Relaxed surfaces of LiF (P63mc)

Miller indices refer to the conventional cell with roughly a = 3.1 Å, c = 4.9 Å. A slab's termination, or an adsorbate's site, needn't be the most stable one. Unless it was free, the lattice is the bulk crystal's, which may come from another functional.

A (10-10) slab (12 F and 12 Li atoms), relaxed in r2SCAN:
24
Lattice="3.0816 0 0 0 4.7845 0 0 0 28.2934" pbc="T T F"
F 1.541 1.824 7.098
Li 1.541 0.065 7.218
Li 0 2.362 7.882
F 0 4.233 7.926
F 0 1.832 9.701
Li 0 4.761 9.728
Li 1.541 2.358 10.578
F 1.541 4.227 10.591
F 1.541 1.833 12.364
Li 1.541 4.753 12.373
Li 0 2.359 13.253
F 0 4.225 13.259
F 0 1.833 15.034
Li 0 4.751 15.04
Li 1.541 2.36 15.921
F 1.541 4.225 15.929
F 1.541 1.834 17.703
Li 1.541 4.75 17.715
Li 0 2.368 18.566
F 0 4.225 18.593
F 0 1.841 20.367
Li 0 4.754 20.411
Li 1.541 2.457 21.076
F 1.541 4.216 21.196

A (11-20) slab (14 F and 14 Li atoms), relaxed in r2SCAN:
28
Lattice="4.7845 0 0 0 5.3375 0 0 0 23.3048" pbc="T T F"
F 4.212 1.792 7.056
Li 2.43 1.87 7.142
Li 0.037 3.468 7.142
F 1.82 3.546 7.056
Li 4.753 0.885 8.547
Li 2.36 4.453 8.547
F 1.834 0.894 8.564
F 4.226 4.444 8.564
Li 2.361 1.779 10.116
F 4.228 1.776 10.106
F 1.836 3.562 10.106
Li 4.753 3.558 10.116
F 1.833 0.89 11.652
Li 4.751 0.891 11.652
Li 2.359 4.447 11.652
F 4.226 4.447 11.652
Li 2.361 1.779 13.189
F 4.228 1.776 13.199
F 1.836 3.562 13.199
Li 4.753 3.558 13.189
F 1.834 0.894 14.741
F 4.226 4.444 14.741
Li 4.753 0.885 14.758
Li 2.36 4.453 14.758
F 4.212 1.792 16.249
Li 2.43 1.87 16.162
Li 0.037 3.468 16.162
F 1.82 3.546 16.249

A (21-30) slab (22 F and 22 Li atoms), relaxed in r2SCAN:
44
Lattice="4.7845 0 0 0 8.1532 0 0 0 24.4832" pbc="T T F"
F 1.82 6.326 7.068
Li 0.045 6.261 7.17
F 4.212 4.607 7.402
Li 2.43 4.703 7.47
F 1.817 1.153 8.085
Li 0.043 1.112 8.188
Li 2.352 7.577 8.295
F 4.233 7.552 8.326
Li 4.756 4.033 9.044
F 1.832 4.043 9.06
Li 2.361 2.295 9.385
F 4.223 2.299 9.411
F 1.837 6.982 10.029
Li 4.754 6.973 10.05
Li 2.36 5.236 10.381
F 4.227 5.228 10.377
F 1.832 1.741 11.086
Li 4.756 1.741 11.098
Li 2.358 8.143 11.385
F 4.23 8.141 11.395
F 1.832 4.658 12.061
Li 4.752 4.657 12.065
Li 2.359 2.914 12.418
F 4.224 2.913 12.422
F 1.837 7.583 13.088
Li 4.75 7.581 13.098
Li 2.364 5.83 13.385
F 4.224 5.83 13.397
F 1.835 2.342 14.107
Li 4.752 2.335 14.102
Li 2.362 0.598 14.433
F 4.23 0.589 14.454
F 1.831 5.272 15.072
Li 4.753 5.276 15.098
Li 2.364 3.538 15.439
F 4.224 3.528 15.424
F 1.84 0.019 16.157
Li 4.744 8.147 16.188
Li 2.436 6.459 16.295
F 4.209 6.418 16.398
Li 0.038 2.868 17.013
F 1.82 2.964 17.081
Li 2.437 1.31 17.313
F 4.212 1.245 17.415

A (10-13) slab (32 F and 32 Li atoms), relaxed in r2SCAN with the first 24 atoms held:
64
Lattice="6.1632 0 0 1.5408 9.3269 0 0 0 25.0121" pbc="T T F"
Li 3.082 2.142 11.137
Li 6.163 2.142 11.137
F 1.541 5.39 11.37
F 4.622 5.39 11.37
Li 3.082 6.424 11.365
Li 6.163 6.424 11.365
F 3.082 0.345 11.598
F 6.163 0.345 11.598
Li 3.082 9.178 12.506
Li 6.163 9.178 12.506
F 3.082 3.099 12.739
F 6.163 3.099 12.739
Li 1.541 4.133 12.734
Li 4.622 4.133 12.734
F 3.082 7.381 12.967
F 6.163 7.381 12.967
Li 1.541 6.887 13.875
Li 4.622 6.887 13.875
F 1.541 0.808 14.108
F 4.622 0.808 14.108
Li 3.082 1.842 14.103
Li 6.163 1.842 14.103
F 1.541 5.09 14.336
F 4.622 5.09 14.336
F 1.567 3.039 7.382
F 4.601 3.138 7.385
Li 6.188 3.848 7.429
Li 3.059 3.95 7.398
Li 6.135 8.824 7.731
F 1.391 7.538 7.805
F 4.78 7.484 7.792
Li 3.081 7.021 8.319
Li 1.555 1.599 8.531
Li 6.182 6.677 8.558
F 3.229 0.736 8.67
F 6.032 0.783 8.686
Li 4.613 1.896 8.704
F 3.062 5.103 8.822
F 6.179 4.918 8.911
Li 1.582 4.427 9.735
Li 4.581 4.515 9.724
Li 1.551 8.716 9.891
Li 4.615 8.713 9.919
F 3.084 7.737 10.107
F 6.164 7.728 10.141
F 1.556 2.641 10.257
F 4.608 2.765 10.342
Li 3.116 4.499 15.19
Li 6.128 4.497 15.194
Li 3.17 8.85 15.424
Li 6.075 8.85 15.424
F 4.622 7.766 15.479
F 3.083 2.736 15.73
F 6.161 2.737 15.739
F 1.541 7.838 15.671
Li 1.541 6.134 16.374
Li 1.55 2.108 16.451
Li 4.613 2.108 16.46
Li 4.622 6.333 16.603
F 3.098 5.48 16.745
F 6.147 5.483 16.747
F 1.486 0.445 17.018
F 4.677 0.442 17.02
Li 1.542 8.944 17.312
